Relaxed structures from a DFT study of interstitial C at the C core of the basal 30° Shockley partial in SiC (P63mc)

They can include metastable forms and reference structures, such as a clean host or a free molecule. Learned potentials proposed many of the starting structures, and made any amorphous part.

The defect in the dipole's cell (C449Si448, charge -2), relaxed in r2SCAN:
897
Lattice="19.1785 -20.1684 -0.681 18.2296 20.1684 0.7312 0 0 12.3107" pbc="T T T"
C 15.373 -0.327 0.041
C 19.049 -2.833 0.142
Si 20.813 -2.2 0.122
C 10.132 -0.376 0.086
Si 11.811 0.294 0.052
C 17.271 -17.956 0.2
Si 20.842 -17.335 0.209
C 20.894 -5.353 0.236
Si 19.1 -4.728 0.218
C 13.723 -2.851 0.233
C 24.431 -2.8 0.181
Si 15.47 -2.216 0.162
Si 26.207 -2.137 0.195
C 15.554 -15.434 0.288
C 20.89 -15.442 0.26
Si 19.118 -14.81 0.266
C 19.142 -12.913 0.294
C 24.501 -12.922 0.327
Si 15.585 -12.285 0.323
Si 20.929 -12.291 0.297
C 15.591 -10.401 0.32
C 20.933 -10.398 0.305
Si 17.367 -9.769 0.299
Si 22.715 -9.765 0.328
C 12.03 -7.887 0.344
C 17.358 -7.877 0.278
C 22.705 -7.861 0.319
Si 15.575 -7.253 0.288
Si 20.916 -7.244 0.282
C 15.554 -5.37 0.254
Si 13.766 -4.741 0.287
Si 24.471 -4.697 0.277
Si 10.205 -2.244 0.341
C 13.806 -12.903 0.362
C 10.257 -10.39 0.421
C 26.288 -10.4 0.394
Si 12.035 -9.766 0.368
Si 10.25 -7.27 0.402
Si 26.284 -7.212 0.397
C 10.245 -5.403 0.402
C 26.279 -5.298 0.36
Si 28.071 -9.766 0.46
C 28.066 -7.852 0.483
Si 8.476 -4.774 0.493
Si 29.895 -4.698 0.547
C 8.471 -2.904 0.55
C 31.672 -5.348 0.602
C 29.939 -2.8 0.607
C 3.215 -2.846 0.676
Si 5 -2.219 0.659
Si 31.754 -2.191 0.695
C 5.073 -0.326 0.771
C 31.88 -0.296 0.842
Si 3.329 0.308 0.793
Si 8.597 0.273 0.845
Si 35.423 0.321 0.847
Si 30.143 0.345 0.913
C 3.428 2.202 0.894
C 30.203 2.243 1.027
Si 7.043 2.802 0.984
Si 33.743 2.846 0.966
C 7.086 4.7 1.025
Si 5.305 5.34 0.985
C 8.83 2.16 1.072
Si 28.481 2.972 1.142
Si 32.019 5.376 1.069
C 10.696 7.23 1.146
Si 7.114 7.861 1.056
C 28.492 4.826 1.162
Si 10.707 5.319 1.157
Si 26.711 5.421 1.238
C 26.71 7.296 1.228
Si 12.476 7.86 1.216
Si 28.489 7.908 1.169
C 12.467 9.762 1.223
Si 24.927 10.4 1.223
C 24.926 12.277 1.217
C 24.999 2.251 1.313
C 12.507 4.702 1.269
C 23.184 4.751 1.319
Si 16.077 5.35 1.325
Si 21.405 5.372 1.339
C 16.054 7.249 1.285
C 21.385 7.262 1.308
Si 17.828 7.876 1.304
Si 23.155 7.896 1.282
C 17.818 9.765 1.294
C 23.15 9.772 1.264
Si 14.25 10.393 1.266
Si 19.597 10.399 1.293
C 14.253 12.294 1.286
C 19.601 12.29 1.302
Si 12.473 12.925 1.253
Si 17.828 12.916 1.312
Si 23.158 12.91 1.268
C 17.85 14.805 1.345
C 23.17 14.789 1.301
Si 16.081 15.439 1.344
Si 21.41 15.432 1.341
Si 25.072 0.352 1.433
C 14.354 2.197 1.415
C 19.709 2.215 1.42
Si 12.536 2.8 1.357
Si 17.918 2.836 1.416
Si 23.224 2.864 1.367
C 17.868 4.727 1.353
C 16.129 17.335 1.407
Si 17.922 17.964 1.426
C 18.055 -0.32 1.549
C 23.342 -0.298 1.52
Si 19.802 0.32 1.519
C 17.999 19.859 1.509
C 12.702 -0.343 1.641
Si 14.46 0.299 1.571
C 19.932 -17.959 1.734
Si 18.171 -17.329 1.748
C 16.387 -2.843 1.703
C 21.729 -2.823 1.685
Si 18.141 -2.209 1.665
Si 23.498 -2.182 1.683
C 18.217 -15.438 1.8
Si 16.449 -14.804 1.827
Si 21.795 -14.816 1.811
C 21.819 -12.915 1.836
Si 18.253 -12.289 1.836
C 18.26 -10.401 1.838
Si 20.038 -9.768 1.84
C 14.692 -7.879 1.837
C 20.029 -7.871 1.822
Si 18.243 -7.25 1.81
C 12.892 -5.377 1.846
C 18.221 -5.363 1.768
C 23.58 -5.334 1.817
Si 16.432 -4.734 1.775
Si 21.779 -4.718 1.769
C 27.206 -2.721 1.816
Si 12.821 -2.227 1.774
C 16.472 -12.912 1.854
Si 12.924 -12.271 1.91
Si 23.608 -12.295 1.863
C 12.927 -10.396 1.899
C 23.61 -10.395 1.876
Si 14.701 -9.767 1.861
Si 25.394 -9.76 1.923
C 25.387 -7.846 1.925
Si 12.909 -7.257 1.87
Si 23.596 -7.231 1.863
Si 11.109 -4.743 1.922
Si 27.19 -4.654 1.906
C 11.068 -2.836 1.916
Si 9.365 -9.768 1.968
C 9.362 -7.895 1.95
Si 7.587 -7.273 2.015
Si 28.965 -7.222 2.04
C 7.591 -5.404 2.039
C 28.974 -5.316 2.055
Si 5.834 -4.75 2.108
Si 7.643 -2.259 2.137
Si 29.051 -2.159 2.146
Si 32.581 -4.721 2.165
C 5.858 -2.862 2.177
C 32.63 -2.823 2.233
Si 2.349 -2.208 2.227
Si 34.432 -2.2 2.273
C 7.726 -0.367 2.312
C 2.418 -0.314 2.313
Si 0.671 0.318 2.33
Si 5.979 0.288 2.334
Si 27.635 0.55 2.347
C 34.52 -0.305 2.374
Si 32.764 0.33 2.408
C 29.274 -0.292 2.457
C 6.112 2.182 2.484
C 32.846 2.22 2.5
Si 4.341 2.821 2.457
C 4.393 4.718 2.507
Si 31.095 2.862 2.568
C 31.127 4.75 2.614
Si 8.004 5.312 2.588
C 8.011 7.228 2.602
C 27.621 2.368 2.705
Si 9.783 2.74 2.667
C 9.799 4.664 2.659
Si 29.372 5.42 2.692
C 29.378 7.295 2.699
Si 9.795 7.856 2.672
C 9.787 9.763 2.691
Si 25.852 2.917 2.823
C 25.829 4.789 2.795
Si 13.4 5.338 2.807
Si 24.055 5.396 2.842
C 13.38 7.241 2.769
C 18.722 7.255 2.849
C 24.044 7.279 2.818
Si 15.156 7.869 2.814
Si 20.494 7.884 2.845
Si 25.819 7.904 2.774
C 15.146 9.763 2.811
C 20.486 9.768 2.83
C 25.816 9.774 2.754
Si 11.57 10.396 2.753
Si 16.927 10.396 2.831
Si 22.262 10.402 2.808
C 11.569 12.305 2.778
C 16.931 12.292 2.846
C 22.265 12.287 2.809
Si 15.153 12.917 2.835
Si 20.495 12.915 2.841
C 11.621 2.151 2.887
C 22.359 2.229 2.925
Si 15.247 2.827 2.941
Si 20.578 2.847 2.945
C 15.198 4.72 2.866
C 20.529 4.735 2.889
Si 18.746 5.36 2.886
C 15.176 14.809 2.868
C 20.513 14.799 2.874
Si 18.75 15.437 2.893
C 26.053 -0.248 2.988
Si 22.444 0.334 3.038
C 17.048 2.209 2.966
C 18.791 17.33 2.954
C 15.423 -0.33 3.098
C 20.7 -0.311 3.079
Si 17.157 0.312 3.068
C 19.049 -2.833 3.22
Si 15.485 -2.219 3.233
Si 20.811 -2.199 3.201
Si 11.81 0.253 3.215
C 17.272 -17.956 3.278
Si 20.841 -17.335 3.289
C 20.889 -15.441 3.339
Si 19.117 -14.81 3.345
C 15.56 -5.374 3.33
C 20.894 -5.354 3.315
Si 19.1 -4.728 3.296
C 13.743 -2.863 3.301
C 24.447 -2.787 3.257
Si 26.234 -2.118 3.279
C 15.555 -15.434 3.365
C 13.807 -12.904 3.438
C 19.142 -12.913 3.372
C 24.501 -12.923 3.404
Si 15.586 -12.286 3.4
Si 20.928 -12.292 3.376
C 15.592 -10.403 3.395
C 20.932 -10.398 3.383
Si 12.036 -9.77 3.444
Si 17.368 -9.77 3.377
Si 22.714 -9.765 3.407
C 12.032 -7.892 3.421
C 17.361 -7.879 3.354
C 22.704 -7.862 3.397
Si 15.578 -7.256 3.366
Si 20.916 -7.245 3.36
C 26.281 -5.298 3.437
Si 13.774 -4.749 3.364
Si 24.477 -4.69 3.354
C 10.257 -10.392 3.497
C 26.288 -10.401 3.472
Si 28.071 -9.767 3.539
Si 10.251 -7.275 3.475
Si 26.284 -7.211 3.474
C 10.249 -5.411 3.476
C 28.066 -7.852 3.561
Si 8.475 -4.789 3.577
Si 29.893 -4.699 3.63
C 8.475 -2.924 3.639
Si 10.24 -2.324 3.571
C 31.671 -5.348 3.68
C 3.209 -2.848 3.748
C 29.935 -2.802 3.697
Si 4.991 -2.222 3.739
Si 31.749 -2.186 3.779
C 5.059 -0.329 3.842
C 31.86 -0.292 3.938
Si 8.596 0.249 3.873
Si 3.324 0.309 3.868
Si 35.426 0.322 3.925
C 10.257 -0.503 4.024
Si 30.103 0.353 4.008
C 3.425 2.203 3.974
Si 33.744 2.847 4.044
C 8.821 2.139 4.127
C 30.206 2.24 4.111
Si 7.042 2.792 4.064
C 7.086 4.694 4.101
Si 5.305 5.338 4.063
Si 32.021 5.376 4.147
Si 7.114 7.859 4.135
Si 28.476 2.928 4.229
C 28.487 4.802 4.243
Si 10.704 5.303 4.223
C 10.695 7.222 4.218
Si 28.488 7.908 4.246
C 12.511 4.699 4.334
Si 26.713 5.415 4.316
C 26.711 7.292 4.306
Si 12.475 7.858 4.293
C 12.466 9.76 4.301
C 23.149 9.771 4.34
Si 14.25 10.392 4.344
Si 24.926 10.398 4.299
C 24.925 12.272 4.291
Si 12.472 12.925 4.332
Si 23.157 12.908 4.344
C 24.999 2.26 4.387
Si 12.544 2.8 4.417
Si 23.224 2.865 4.443
C 17.868 4.727 4.433
C 23.183 4.752 4.396
Si 16.078 5.351 4.405
Si 21.404 5.372 4.416
C 16.054 7.249 4.364
C 21.384 7.262 4.385
Si 17.828 7.876 4.383
Si 23.154 7.895 4.359
C 17.818 9.766 4.372
Si 19.597 10.399 4.371
C 14.253 12.294 4.364
C 19.601 12.29 4.379
Si 17.828 12.916 4.39
C 17.85 14.804 4.423
C 23.168 14.785 4.375
Si 16.082 15.439 4.422
Si 21.409 15.431 4.418
Si 25.111 0.369 4.495
C 14.372 2.199 4.481
C 19.71 2.216 4.5
Si 17.92 2.836 4.496
C 16.13 17.334 4.484
Si 17.923 17.964 4.504
C 18.053 -0.319 4.635
C 23.362 -0.289 4.581
Si 14.549 0.3 4.622
Si 19.8 0.32 4.602
C 18.002 19.859 4.588
Si 18.142 -2.208 4.745
C 12.872 -0.357 4.674
C 19.936 -17.96 4.815
Si 18.174 -17.331 4.828
C 18.223 -5.364 4.847
Si 21.781 -4.717 4.846
C 16.389 -2.843 4.784
C 21.732 -2.82 4.761
Si 23.502 -2.174 4.756
C 18.218 -15.44 4.879
Si 16.45 -14.805 4.905
Si 21.798 -14.817 4.889
C 16.472 -12.912 4.932
C 21.819 -12.915 4.914
Si 18.254 -12.29 4.915
Si 23.61 -12.298 4.941
C 18.26 -10.402 4.916
Si 14.705 -9.774 4.939
Si 20.039 -9.769 4.918
C 14.703 -7.892 4.914
C 20.029 -7.872 4.9
Si 12.923 -7.277 4.948
Si 18.244 -7.252 4.888
Si 23.596 -7.231 4.939
C 12.921 -5.414 4.924
C 23.581 -5.335 4.892
Si 16.433 -4.736 4.853
C 27.197 -2.731 4.897
Si 12.849 -2.257 4.85
Si 12.925 -12.273 4.987
C 12.929 -10.398 4.976
C 23.61 -10.397 4.954
Si 9.365 -9.771 5.044
Si 25.395 -9.762 5.001
C 9.363 -7.9 5.026
C 25.387 -7.847 5.003
Si 11.143 -4.799 5.009
Si 27.187 -4.658 4.984
C 11.149 -2.977 5.024
Si 7.585 -7.283 5.09
Si 28.964 -7.224 5.118
C 7.584 -5.426 5.11
C 28.972 -5.32 5.134
Si 5.83 -4.759 5.186
Si 32.583 -4.722 5.242
C 5.834 -2.878 5.25
Si 7.606 -2.26 5.201
Si 29.022 -2.147 5.225
C 32.636 -2.827 5.309
Si 2.353 -2.209 5.307
C 7.641 -0.382 5.302
Si 34.435 -2.2 5.35
C 2.43 -0.314 5.397
C 34.527 -0.306 5.449
Si 0.678 0.316 5.412
Si 5.96 0.28 5.423
C 29.162 -0.262 5.518
Si 32.776 0.331 5.477
Si 4.348 2.818 5.538
C 10.28 -0.457 5.645
C 6.11 2.177 5.562
C 32.85 2.221 5.578
Si 31.099 2.864 5.642
C 4.394 4.716 5.585
Si 9.8 2.732 5.723
C 9.805 4.658 5.727
C 31.128 4.752 5.691
Si 8.008 5.301 5.665
C 8.011 7.222 5.679
Si 9.794 7.846 5.748
C 27.592 2.372 5.778
Si 29.373 5.422 5.762
C 13.377 7.237 5.846
C 29.378 7.296 5.774
C 9.788 9.758 5.768
C 25.816 9.773 5.831
Si 11.569 10.394 5.831
C 11.659 2.173 5.945
Si 25.838 2.928 5.898
C 15.195 4.718 5.946
C 25.823 4.796 5.875
Si 13.395 5.331 5.884
Si 24.052 5.399 5.92
C 18.722 7.255 5.928
C 24.042 7.281 5.896
Si 15.154 7.867 5.892
Si 20.494 7.883 5.923
Si 25.818 7.903 5.85
C 15.144 9.762 5.888
C 20.485 9.767 5.907
Si 16.926 10.395 5.909
Si 22.262 10.4 5.885
C 11.569 12.303 5.856
C 16.931 12.291 5.924
C 22.265 12.283 5.885
Si 15.154 12.916 5.913
Si 20.496 12.915 5.918
C 15.178 14.808 5.945
C 25.947 -0.285 6.044
C 17.045 2.209 6.046
C 22.362 2.229 6.003
Si 15.242 2.825 6.017
Si 20.579 2.846 6.024
C 20.53 4.734 5.967
Si 18.746 5.36 5.965
C 20.513 14.798 5.952
Si 18.751 15.437 5.971
C 18.792 17.33 6.032
Si 11.882 0.272 6.11
Si 22.456 0.335 6.109
Si 27.59 0.553 6.142
C 15.418 -0.329 6.2
C 20.708 -0.311 6.158
Si 17.153 0.312 6.163
C 19.05 -2.833 6.3
C 24.43 -2.8 6.336
Si 15.49 -2.219 6.317
Si 20.813 -2.199 6.279
C 17.271 -17.957 6.357
Si 20.851 -17.339 6.37
C 15.554 -15.434 6.444
C 20.893 -15.445 6.418
Si 19.121 -14.812 6.423
C 19.143 -12.914 6.45
C 17.362 -7.88 6.433
Si 15.58 -7.259 6.443
Si 20.916 -7.245 6.438
C 15.565 -5.377 6.409
C 20.895 -5.353 6.392
Si 13.78 -4.755 6.441
Si 19.101 -4.728 6.374
Si 24.471 -4.697 6.432
C 13.755 -2.868 6.388
Si 26.206 -2.137 6.351
C 13.806 -12.904 6.517
C 24.504 -12.929 6.481
Si 15.586 -12.287 6.479
Si 20.93 -12.293 6.454
C 15.593 -10.405 6.475
C 20.933 -10.399 6.461
C 26.289 -10.404 6.55
Si 12.037 -9.774 6.523
Si 17.369 -9.772 6.455
Si 22.715 -9.766 6.485
C 12.034 -7.899 6.498
C 22.705 -7.862 6.475
C 26.279 -5.299 6.516
C 10.257 -10.394 6.576
Si 28.071 -9.769 6.616
C 28.066 -7.854 6.639
Si 10.251 -7.289 6.556
Si 26.284 -7.212 6.552
C 10.247 -5.438 6.55
Si 8.481 -4.795 6.63
Si 10.161 -2.172 6.569
Si 29.895 -4.698 6.703
C 8.46 -2.959 6.662
Si 8.807 0.225 6.709
C 31.672 -5.349 6.757
C 3.211 -2.849 6.828
C 29.939 -2.8 6.762
Si 5.003 -2.227 6.828
Si 31.754 -2.191 6.85
C 5.082 -0.337 6.952
C 31.88 -0.296 6.997
Si 3.347 0.302 6.96
Si 35.424 0.321 7.004
Si 30.143 0.345 7.068
C 3.439 2.198 7.058
Si 7.076 2.761 7.131
Si 33.743 2.846 7.122
Si 5.315 5.328 7.141
C 8.851 2.122 7.179
C 30.203 2.243 7.182
C 7.094 4.681 7.178
Si 32.02 5.376 7.225
Si 7.115 7.853 7.212
Si 28.481 2.972 7.297
C 28.492 4.826 7.317
Si 10.697 5.285 7.303
C 10.691 7.21 7.298
Si 28.488 7.906 7.324
C 12.507 4.696 7.417
Si 26.711 5.42 7.393
C 16.053 7.248 7.442
C 26.709 7.295 7.384
Si 12.472 7.852 7.371
Si 23.154 7.895 7.438
C 12.465 9.756 7.378
C 17.818 9.765 7.45
C 23.149 9.771 7.419
Si 14.248 10.39 7.422
Si 19.597 10.398 7.448
Si 24.927 10.397 7.379
C 14.252 12.293 7.442
C 24.926 12.271 7.372
Si 12.472 12.924 7.409
Si 23.157 12.902 7.421
C 24.999 2.251 7.469
Si 12.537 2.796 7.491
Si 23.224 2.864 7.524
C 17.867 4.726 7.511
C 23.183 4.751 7.475
Si 16.076 5.349 7.483
Si 21.404 5.371 7.495
C 21.384 7.262 7.464
Si 17.828 7.876 7.461
C 19.602 12.29 7.457
Si 17.829 12.916 7.467
C 17.851 14.804 7.501
C 23.166 14.773 7.451
Si 16.082 15.439 7.5
Si 21.412 15.43 7.496
Si 25.072 0.352 7.59
C 14.356 2.194 7.559
C 19.708 2.215 7.578
Si 17.917 2.836 7.575
C 16.13 17.334 7.563
Si 17.924 17.963 7.583
C 12.713 -0.358 7.734
C 18.055 -0.32 7.718
C 23.342 -0.298 7.677
Si 14.466 0.294 7.697
Si 19.802 0.32 7.682
C 18 19.858 7.666
C 21.729 -2.823 7.842
Si 18.142 -2.209 7.827
Si 23.498 -2.182 7.84
C 19.936 -17.961 7.891
Si 18.174 -17.331 7.904
C 18.223 -5.364 7.925
Si 16.434 -4.735 7.932
Si 21.779 -4.718 7.925
C 16.389 -2.843 7.867
Si 12.822 -2.25 7.907
C 18.219 -15.44 7.956
Si 16.451 -14.805 7.983
Si 21.805 -14.823 7.966
C 16.472 -12.913 8.01
C 21.822 -12.919 7.992
Si 18.254 -12.291 7.992
Si 23.613 -12.302 8.018
C 18.26 -10.402 7.995
C 23.611 -10.4 8.032
Si 14.703 -9.771 8.017
Si 20.039 -9.769 7.995
C 14.698 -7.886 7.992
C 20.029 -7.872 7.978
Si 12.916 -7.268 8.023
Si 18.244 -7.251 7.966
Si 23.596 -7.232 8.018
C 12.905 -5.397 7.997
C 23.58 -5.335 7.973
C 11.105 -2.909 8.039
C 27.206 -2.721 7.971
Si 12.924 -12.273 8.067
C 12.928 -10.399 8.056
Si 9.365 -9.772 8.124
Si 25.395 -9.763 8.077
C 9.362 -7.902 8.107
C 25.387 -7.848 8.08
Si 11.121 -4.772 8.053
Si 27.19 -4.654 8.061
Si 7.588 -7.275 8.17
Si 28.965 -7.224 8.195
C 7.59 -5.414 8.19
C 28.975 -5.316 8.21
Si 7.63 -2.286 8.226
C 9.26 -0.612 8.208
Si 5.824 -4.768 8.261
Si 32.582 -4.721 8.32
C 5.83 -2.914 8.329
Si 29.051 -2.159 8.302
C 7.706 -0.495 8.27
C 32.631 -2.824 8.388
Si 2.354 -2.211 8.383
Si 34.432 -2.2 8.429
C 2.422 -0.317 8.472
C 34.519 -0.305 8.53
Si 0.677 0.316 8.487
Si 6.109 0.267 8.491
Si 27.635 0.55 8.503
C 29.274 -0.292 8.612
Si 32.764 0.33 8.563
Si 4.378 2.805 8.617
C 6.16 2.172 8.652
C 32.846 2.22 8.656
Si 31.095 2.862 8.723
C 4.404 4.707 8.664
Si 8.011 5.29 8.74
Si 9.799 2.671 8.813
C 9.797 4.626 8.815
C 31.127 4.75 8.77
Si 29.372 5.419 8.848
C 8.012 7.216 8.758
Si 9.793 7.846 8.823
C 9.787 9.757 8.845
C 27.621 2.368 8.86
C 13.377 7.236 8.924
C 29.377 7.294 8.856
Si 25.819 7.904 8.929
C 25.816 9.773 8.91
Si 11.569 10.393 8.908
C 11.569 12.303 8.933
C 11.643 2.148 9.021
Si 25.853 2.918 8.978
C 15.192 4.715 9.022
C 20.529 4.735 9.045
C 25.829 4.789 8.951
Si 13.393 5.331 8.96
Si 18.745 5.36 9.042
Si 24.055 5.396 8.997
C 18.722 7.254 9.005
C 24.044 7.279 8.974
Si 15.154 7.867 8.97
Si 20.494 7.883 9
C 15.144 9.761 8.966
C 20.485 9.767 8.985
Si 16.926 10.395 8.987
Si 22.262 10.4 8.964
C 16.931 12.291 9.001
C 22.266 12.284 8.966
Si 15.153 12.916 8.99
Si 20.497 12.915 8.997
C 15.177 14.809 9.023
C 20.515 14.798 9.031
Si 18.752 15.436 9.049
C 26.054 -0.248 9.143
C 17.038 2.207 9.123
C 22.358 2.229 9.082
Si 15.235 2.82 9.095
Si 20.576 2.847 9.102
C 18.793 17.329 9.111
C 20.699 -0.312 9.239
Si 17.131 0.31 9.231
Si 22.444 0.334 9.196
C 15.379 -0.33 9.263
Si 11.801 0.252 9.253
C 17.271 -17.956 9.433
Si 20.849 -17.339 9.442
C 19.048 -2.833 9.38
C 24.447 -2.788 9.413
Si 15.473 -2.218 9.39
Si 20.81 -2.2 9.359
Si 26.235 -2.118 9.434
C 10.133 -0.502 9.415
C 15.555 -15.434 9.521
C 20.893 -15.445 9.494
Si 19.12 -14.812 9.499
C 19.143 -12.914 9.527
Si 20.93 -12.293 9.53
C 20.933 -10.399 9.538
Si 17.368 -9.77 9.532
C 17.359 -7.878 9.51
Si 15.577 -7.255 9.521
Si 20.916 -7.245 9.516
C 15.556 -5.372 9.486
C 20.894 -5.354 9.471
Si 13.768 -4.747 9.516
Si 19.099 -4.728 9.453
Si 24.477 -4.69 9.509
C 13.728 -2.856 9.459
C 13.807 -12.904 9.595
C 24.508 -12.934 9.56
Si 15.586 -12.286 9.556
C 15.592 -10.403 9.553
C 26.289 -10.403 9.626
Si 12.035 -9.768 9.6
Si 22.715 -9.766 9.562
C 12.031 -7.891 9.576
C 22.704 -7.863 9.553
Si 10.25 -7.271 9.629
Si 26.284 -7.212 9.628
C 10.246 -5.406 9.625
C 26.282 -5.299 9.592
Si 10.213 -2.328 9.596
C 10.257 -10.391 9.655
Si 28.071 -9.768 9.692
C 28.066 -7.853 9.715
Si 8.468 -4.779 9.725
C 31.671 -5.349 9.835
Si 29.893 -4.699 9.785
C 8.454 -2.922 9.785
C 3.215 -2.848 9.908
C 29.935 -2.802 9.852
Si 5.008 -2.224 9.878
Si 31.749 -2.186 9.934
C 5.084 -0.33 9.984
Si 3.345 0.304 10.015
C 31.86 -0.292 10.093
Si 35.426 0.321 10.08
C 3.437 2.199 10.128
Si 30.103 0.353 10.163
Si 7.099 2.744 10.233
Si 33.743 2.846 10.199
Si 5.322 5.321 10.217
C 30.206 2.241 10.266
C 7.111 4.668 10.264
Si 32.021 5.376 10.302
Si 7.116 7.856 10.287
C 8.928 2.123 10.385
Si 28.476 2.928 10.384
C 28.487 4.802 10.399
Si 10.698 5.296 10.375
C 10.692 7.217 10.372
Si 12.473 7.854 10.447
Si 28.488 7.909 10.402
C 24.999 2.261 10.543
C 12.503 4.694 10.491
Si 26.713 5.415 10.472
C 16.053 7.247 10.519
C 21.385 7.263 10.541
C 26.711 7.293 10.462
Si 17.827 7.875 10.538
Si 23.155 7.896 10.515
C 12.465 9.758 10.456
C 17.818 9.765 10.527
C 23.149 9.772 10.497
Si 14.249 10.391 10.499
Si 19.597 10.398 10.526
Si 24.927 10.4 10.457
C 14.252 12.293 10.52
C 19.602 12.29 10.535
C 24.927 12.275 10.451
Si 12.472 12.924 10.486
Si 17.829 12.916 10.545
Si 23.158 12.904 10.503
C 23.168 14.774 10.538
Si 25.112 0.369 10.65
C 14.35 2.194 10.64
Si 12.53 2.795 10.57
Si 23.225 2.865 10.598
C 17.865 4.725 10.588
C 23.183 4.752 10.551
Si 16.074 5.348 10.559
Si 21.405 5.372 10.572
C 17.851 14.804 10.578
Si 16.083 15.439 10.577
Si 21.413 15.431 10.574
C 16.131 17.334 10.64
C 23.363 -0.29 10.736
Si 9.154 0.247 10.733
C 19.705 2.215 10.655
Si 17.913 2.834 10.652
Si 17.924 17.963 10.659
C 18.002 19.858 10.742
C 12.727 -0.346 10.841
C 18.037 -0.32 10.791
Si 14.464 0.295 10.784
Si 19.791 0.319 10.758
C 16.377 -2.84 10.942
C 21.733 -2.82 10.916
Si 18.134 -2.209 10.902
Si 23.503 -2.175 10.911
C 19.936 -17.96 10.966
Si 18.173 -17.331 10.981
C 18.218 -15.44 11.033
Si 21.799 -14.817 11.042
Si 18.242 -7.25 11.043
C 18.218 -5.362 11.003
C 23.581 -5.335 11.047
Si 16.427 -4.733 11.009
Si 21.781 -4.717 11.001
Si 12.82 -2.236 10.994
Si 16.45 -14.805 11.06
C 16.472 -12.912 11.088
C 21.821 -12.916 11.069
Si 12.925 -12.27 11.143
Si 18.254 -12.29 11.069
Si 23.611 -12.299 11.093
C 12.927 -10.395 11.133
C 18.259 -10.401 11.072
C 23.611 -10.398 11.108
Si 14.703 -9.769 11.094
Si 20.038 -9.768 11.073
C 14.697 -7.885 11.07
C 20.027 -7.871 11.056
Si 12.916 -7.266 11.102
Si 23.597 -7.231 11.094
C 12.906 -5.395 11.078
Si 27.188 -4.658 11.139
C 11.106 -2.927 11.141
C 27.197 -2.731 11.052
Si 9.366 -9.765 11.201
Si 25.395 -9.761 11.154
C 9.364 -7.889 11.185
C 25.388 -7.846 11.157
Si 7.587 -7.272 11.25
Si 11.126 -4.78 11.152
Si 28.965 -7.224 11.273
C 7.589 -5.407 11.276
C 28.972 -5.32 11.289
Si 5.832 -4.753 11.339
Si 32.583 -4.722 11.397
C 5.845 -2.868 11.407
Si 7.616 -2.247 11.355
Si 29.022 -2.147 11.381
C 32.635 -2.827 11.464
Si 2.355 -2.209 11.459
Si 34.434 -2.2 11.505
C 2.431 -0.314 11.545
Si 5.961 0.292 11.542
C 7.648 -0.366 11.585
C 34.526 -0.305 11.604
Si 0.678 0.316 11.563
Si 32.776 0.331 11.632
C 29.162 -0.262 11.673
C 6.118 2.182 11.721
C 32.85 2.221 11.733
Si 4.351 2.821 11.687
C 4.396 4.716 11.74
Si 31.099 2.864 11.797
C 31.128 4.752 11.847
Si 8.009 5.313 11.821
C 8.01 7.229 11.836
C 27.592 2.372 11.933
Si 9.82 2.796 11.933
C 9.809 4.693 11.91
Si 29.373 5.422 11.917
C 29.378 7.296 11.93
Si 9.796 7.851 11.902
C 9.788 9.76 11.923
C 25.823 4.796 12.03
Si 13.392 5.33 12.04
C 13.375 7.236 12.002
Si 15.154 7.867 12.047
Si 25.819 7.905 12.006
C 15.144 9.761 12.043
C 25.817 9.776 11.987
Si 11.57 10.395 11.986
Si 22.262 10.4 12.042
C 11.569 12.304 12.011
C 22.265 12.284 12.046
C 11.648 2.189 12.125
Si 25.838 2.928 12.053
C 15.191 4.715 12.101
C 20.53 4.735 12.122
Si 18.746 5.36 12.119
Si 24.052 5.4 12.075
C 18.722 7.254 12.082
C 24.043 7.282 12.052
Si 20.494 7.883 12.078
C 20.485 9.767 12.063
Si 16.926 10.395 12.064
C 16.931 12.291 12.079
Si 15.154 12.916 12.068
Si 20.496 12.915 12.075
C 15.178 14.808 12.1
C 20.514 14.799 12.109
Si 18.751 15.437 12.127
C 25.948 -0.285 12.199
C 17.036 2.207 12.202
C 22.362 2.229 12.158
Si 15.232 2.821 12.175
Si 20.579 2.846 12.178
C 18.793 17.33 12.189
C 20.707 -0.312 12.309
Si 17.128 0.311 12.313
Si 22.455 0.335 12.262
Si 27.59 0.554 12.297
